Relaxed structures: Pm-3m KMgF3(100) on F-43m GaP(100)

2 cells of KMgF3(100) on 2 of GaP(100), with [01-1] along [001]; the film is strained by −2.7% and −2.7% in the plane and +1.9% along its normal. The learned potential PET-MAD placed the film on the substrate, for up to three pairs of terminations. DFT then relaxed up to 6 Å on each side of the interface, with the rest of the substrate held and the rest of the film rigid, and the same atoms of each slab alone.

The interface (30 F, 14 Ga, 10 K, 10 Mg and 14 P atoms), relaxed in r2SCAN+rVV10:
78
Lattice="3.8427 3.8427 0 -3.8427 3.8427 0 0 0 51.2" pbc="T T F"
Ga 1.922 1.923 6.828
P -1.916 3.591 6.959
P 1.925 4.096 6.959
Ga -3.838 3.842 8.406
Ga 0.003 3.841 8.407
P 0.007 1.92 9.791
P -0.002 5.763 9.789
Ga -1.92 1.922 11.138
Ga -1.917 5.763 11.145
P -1.921 3.843 12.499
P 1.921 3.843 12.499
Ga 0 0 13.857
Ga 0 3.843 13.857
P 0 1.921 15.216
P 0 5.764 15.216
Ga -1.921 1.921 16.575
Ga 1.921 1.921 16.575
P -1.921 3.843 17.933
P 1.921 3.843 17.933
Ga 0 0 19.299
Ga 0 3.843 19.286
P 0.001 1.932 20.65
P 0.001 5.754 20.649
Ga -1.921 1.922 22.02
Ga 1.922 1.922 22.02
P -2.167 3.844 23.431
P 2.169 3.844 23.431
Ga 0.001 3.845 23.873
F 0.001 3.854 25.921
F -1.915 1.928 26.287
F 1.918 1.928 26.288
Mg -1.985 3.849 26.27
Mg 1.988 3.849 26.27
F 0.002 0.002 26.485
K 0.002 1.911 28.277
F -1.803 3.85 28.269
F 1.807 3.85 28.269
K 0.002 5.787 28.277
F 0.002 0.004 30.241
F -1.916 1.929 30.287
F 1.92 1.929 30.287
Mg -1.91 3.85 30.288
F 0.002 3.853 30.339
Mg 1.914 3.85 30.288
K 0.002 1.929 32.305
F -1.919 3.85 32.305
F 1.923 3.85 32.305
K 0.002 5.772 32.305
F 0.002 0.007 34.318
F -1.919 1.929 34.318
F 1.923 1.929 34.318
Mg -1.919 3.85 34.318
F 0.002 3.85 34.318
Mg 1.923 3.85 34.318
K 0.002 1.929 36.33
F -1.919 3.85 36.33
F 1.923 3.85 36.33
K 0.002 5.772 36.33
F 0.002 0.007 38.342
F -1.919 1.929 38.342
F 1.923 1.929 38.342
Mg -1.919 3.85 38.342
F 0.002 3.85 38.342
Mg 1.923 3.85 38.342
K -0.002 1.924 40.355
F -1.921 3.85 40.358
F 1.922 3.85 40.358
K -0.002 5.767 40.355
F 0.001 0.008 42.372
F -1.921 1.929 42.37
F 1.921 1.929 42.37
Mg -1.921 3.851 42.38
F 0.001 3.851 42.372
Mg 1.922 3.851 42.38
K 0.002 1.929 44.353
F -1.921 3.851 44.396
F 1.922 3.851 44.396
K 0.002 5.771 44.353

The strained slab of Pm-3m KMgF3(100) alone (30 F, 10 K and 10 Mg atoms), relaxed in r2SCAN+rVV10:
50
Lattice="3.8427 3.8427 0 -3.8427 3.8427 0 0 0 32" pbc="T T F"
F -0.001 0.014 6.901
F -1.931 1.931 6.898
F 1.922 1.932 6.901
F -0.001 3.849 6.901
Mg -1.922 3.853 7.025
Mg 1.92 3.853 7.024
K 0.002 1.931 8.931
K 0.001 5.774 8.934
F -1.921 3.852 8.988
F 1.921 3.852 8.987
F 0.003 0.02 10.99
F -1.929 1.932 10.992
F 0.002 3.841 10.988
Mg -1.919 3.852 11.001
Mg 1.924 3.853 10.999
F -1.908 5.773 10.99
K 0.004 1.931 13.011
F -1.917 3.852 13.011
F 1.925 3.852 13.011
K 0.004 5.774 13.011
F 0.004 0.009 15.024
F -1.917 1.931 15.024
F 1.925 1.931 15.024
Mg -1.917 3.852 15.024
F 0.004 3.852 15.024
Mg 1.925 3.852 15.024
K 0.004 1.931 17.036
F -1.917 3.852 17.036
F 1.925 3.852 17.036
K 0.004 5.774 17.036
F 0.004 0.009 19.048
F -1.917 1.931 19.048
F 1.925 1.931 19.048
Mg -1.917 3.852 19.048
F 0.004 3.852 19.048
Mg 1.925 3.852 19.048
K 0 1.926 21.061
F -1.919 3.852 21.064
F 1.924 3.852 21.064
K 0 5.769 21.061
F 0.003 0.01 23.078
F -1.919 1.931 23.076
F 1.924 1.931 23.076
Mg -1.919 3.853 23.086
F 0.003 3.852 23.078
Mg 1.924 3.853 23.086
K 0.004 1.93 25.059
F -1.919 3.853 25.102
F 1.924 3.853 25.102
K 0.004 5.773 25.059

The interface (30 F, 14 Ga, 10 K, 10 Mg and 14 P atoms), relaxed in r2SCAN+rVV10:
78
Lattice="3.8427 3.8427 0 -3.8427 3.8427 0 0 0 51.2" pbc="T T F"
Ga 1.922 1.923 6.733
P -1.916 3.591 6.863
P 1.925 4.096 6.863
Ga -3.838 3.842 8.31
Ga 0.003 3.841 8.311
P 0.007 1.92 9.695
P -0.002 5.763 9.694
Ga -1.92 1.922 11.042
Ga -1.917 5.763 11.05
P -1.921 3.843 12.403
P 1.921 3.843 12.403
Ga 0 0 13.762
Ga 0 3.843 13.762
P 0 1.921 15.12
P 0 5.764 15.12
Ga -1.921 1.921 16.479
Ga 1.921 1.921 16.479
P -1.921 3.843 17.837
P 1.921 3.843 17.837
Ga -3.842 3.842 19.204
Ga 0 3.843 19.201
P 0 1.923 20.563
P 0 5.761 20.564
Ga -1.922 5.763 21.93
Ga 1.922 5.762 21.93
P -2.158 3.841 23.361
P 2.158 3.841 23.361
Ga 0 3.838 23.883
F -0.001 3.83 26.028
K -1.925 5.748 26.23
K 1.919 5.753 26.228
F -0.002 7.67 26.343
F -0.015 1.925 28.271
F -1.906 3.841 28.277
Mg -0.002 3.828 28.314
F 1.902 3.816 28.279
F 0.01 5.732 28.272
Mg -0.002 7.671 28.258
F -0.002 3.828 30.31
K -1.921 5.748 30.297
K 1.92 5.748 30.298
F -0.001 7.671 30.29
F -0.001 1.906 32.319
F -1.922 3.827 32.319
Mg -0.001 3.827 32.319
F 1.92 3.827 32.319
F -0.001 5.749 32.319
Mg -0.001 7.67 32.319
F -0.001 3.827 34.332
K -1.922 5.749 34.332
K 1.92 5.749 34.332
F -0.001 7.67 34.332
F -0.001 1.906 36.344
F -1.922 3.827 36.344
Mg -0.001 3.827 36.344
F 1.92 3.827 36.344
F -0.001 5.749 36.344
Mg -0.001 7.67 36.344
F -0.001 3.827 38.356
K -1.922 5.749 38.356
K 1.92 5.749 38.356
F -0.001 7.67 38.356
F -0.004 1.907 40.375
F -1.922 3.828 40.378
Mg 0.001 3.83 40.367
F 1.92 3.828 40.378
F -0.004 5.75 40.375
Mg 0.001 7.673 40.367
F -0.003 3.828 42.377
K -1.924 5.748 42.429
K 1.919 5.748 42.429
F -0.002 7.671 42.377
Mg -0.003 3.828 44.342
Mg -0.003 7.671 44.342
F -0.008 1.906 44.464
F -1.924 3.827 44.461
F 1.919 3.827 44.461
F -0.008 5.749 44.464

The strained slab of Pm-3m KMgF3(100) alone (30 F, 10 K and 10 Mg atoms), relaxed in r2SCAN+rVV10:
50
Lattice="3.8427 3.8427 0 -3.8427 3.8427 0 0 0 32" pbc="T T F"
F -0.002 3.825 6.902
K -1.923 5.746 6.948
K 1.92 5.746 6.948
F -0.002 7.668 6.902
F -0.002 1.904 8.925
F -1.923 3.825 8.925
Mg -0.002 3.825 8.906
F 1.92 3.825 8.925
F -0.002 5.747 8.925
Mg -0.002 7.668 8.906
F -0.001 3.825 10.935
K -1.922 5.746 10.942
K 1.921 5.746 10.942
F -0.001 7.668 10.935
F -0.001 1.904 12.954
F -1.922 3.825 12.954
Mg -0.001 3.825 12.954
F 1.921 3.825 12.954
F -0.001 5.747 12.954
Mg -0.001 7.668 12.954
F -0.001 3.825 14.967
K -1.922 5.747 14.967
K 1.921 5.747 14.967
F -0.001 7.668 14.967
F -0.001 1.904 16.979
F -1.922 3.825 16.979
Mg -0.001 3.825 16.979
F 1.921 3.825 16.979
F -0.001 5.747 16.979
Mg -0.001 7.668 16.979
F -0.001 3.825 18.991
K -1.922 5.747 18.991
K 1.921 5.747 18.991
F -0.001 7.668 18.991
F -0.004 1.905 21.01
F -1.922 3.826 21.012
Mg 0.001 3.828 21.002
F 1.921 3.826 21.012
F -0.004 5.748 21.01
Mg 0.001 7.671 21.002
F -0.002 3.826 23.012
F -0.002 7.669 23.012
K -1.923 5.746 23.064
K 1.919 5.746 23.064
Mg -0.002 3.826 24.977
Mg -0.002 7.669 24.977
F -0.008 1.904 25.099
F -1.924 3.825 25.096
F 1.919 3.825 25.096
F -0.008 5.747 25.099

The interface (30 F, 14 Ga, 10 K, 10 Mg and 14 P atoms), relaxed in r2SCAN+rVV10:
78
Lattice="3.8427 3.8427 0 -3.8427 3.8427 0 0 0 53.76" pbc="T T F"
P -1.919 3.831 6.581
Ga -3.376 3.841 8.274
Ga -0.467 3.842 8.278
P 0.002 1.92 9.556
P 0 5.765 9.556
Ga 1.923 1.947 10.936
Ga 1.922 5.737 10.934
P -1.922 3.842 12.278
P 1.921 3.842 12.305
Ga 0 0 13.645
Ga 0 3.843 13.645
P 0 1.921 15.003
P 0 5.764 15.003
Ga -1.921 1.921 16.362
Ga 1.921 1.921 16.362
P -1.921 3.843 17.721
P 1.921 3.843 17.721
Ga 0 0 19.079
Ga 0 3.843 19.079
P 0.004 1.921 20.445
P -0.005 5.764 20.433
Ga -1.904 5.763 21.812
Ga 1.904 5.763 21.791
P -1.931 3.829 23.181
P 1.909 3.853 23.182
Ga -0.012 0.476 24.467
Ga -0.012 3.354 24.469
P 0.099 1.911 26.157
F 0.083 0.142 28.931
F 0.083 3.984 28.93
K -1.853 2.065 28.996
K 2.018 2.065 28.998
Mg 0.081 0.144 30.943
Mg 0.081 3.984 30.942
F 0.079 2.064 30.96
F -1.84 3.987 30.961
F 2.003 3.984 30.961
F 0.083 5.907 30.961
F 0.081 0.142 32.971
K -1.841 2.064 32.982
K 2.002 2.064 32.981
F 0.081 3.985 32.971
Mg 0.081 0.142 34.991
F 0.08 2.063 34.991
F -1.841 3.985 34.991
Mg 0.08 3.985 34.991
F 2.002 3.985 34.991
F 0.08 5.906 34.991
F 0.081 0.142 37.003
K -1.841 2.063 37.003
K 2.002 2.063 37.003
F 0.08 3.985 37.003
Mg 0.081 0.142 39.016
F 0.08 2.063 39.016
F -1.841 3.985 39.016
Mg 0.08 3.985 39.016
F 2.002 3.985 39.016
F 0.08 5.906 39.016
F 0.081 0.142 41.028
K -1.841 2.063 41.028
K 2.002 2.063 41.028
F 0.08 3.985 41.028
Mg 0.082 0.145 43.039
F 0.077 2.065 43.047
F -1.841 3.985 43.049
Mg 0.082 3.987 43.039
F 2.002 3.985 43.049
F 0.077 5.908 43.047
F 0.079 0.143 45.049
F 0.079 3.986 45.049
K -1.842 2.063 45.101
K 2.001 2.063 45.101
Mg 0.079 0.142 47.014
Mg 0.079 3.985 47.014
F 0.073 2.063 47.136
F -1.843 3.985 47.133
F 2 3.985 47.133
F 0.073 5.906 47.136
